Relaxed structures: InP/MgS on In0.75Ga0.25P(110)

Each layer is strained to the substrate's lattice, and an alloy is one quasirandom cell.

Bulk MgS, strained in its (110) plane (MgS), relaxed in r2SCAN+rVV10:
{"group": "Imm2", "cell": {"a": 3.921, "b": 4.082, "c": 5.773}, "sites": [["Mg", "2b", 0, 0.5, 0.253], ["S", "2a", 0, 0, 0.497]]}

A superlattice of the two layers (8 In, 8 Mg, 8 P and 8 S atoms), relaxed in r2SCAN:
32
Lattice="4.0821 0 0 0 5.773 0 0 0 32.5635" pbc="T T T"
P 2.041 4.324 0.988
In 0 0 1.142
In 2.041 3.009 3.148
P 0 1.52 3.161
In 0 0.105 5.271
P 2.041 4.396 5.274
P 0 1.511 7.383
In 2.041 2.99 7.386
In 0 0.104 9.495
P 2.041 4.398 9.497
P 0 1.51 11.607
In 2.041 2.992 11.61
In 0 0.122 13.732
P 2.041 4.406 13.72
In 2.041 2.886 15.739
P 0 1.438 15.893
S 2.041 4.303 17.901
Mg 0 5.704 17.893
Mg 2.041 2.78 19.836
S 0 1.395 19.86
S 2.041 4.278 21.783
Mg 0 5.677 21.803
Mg 2.041 2.795 23.74
S 0 1.395 23.752
S 2.041 4.281 25.692
Mg 0 5.682 25.704
Mg 2.041 2.791 27.641
S 0 1.392 27.661
S 2.041 4.282 29.584
Mg 0 5.667 29.609
S 0 1.417 31.543
Mg 2.041 2.818 31.552
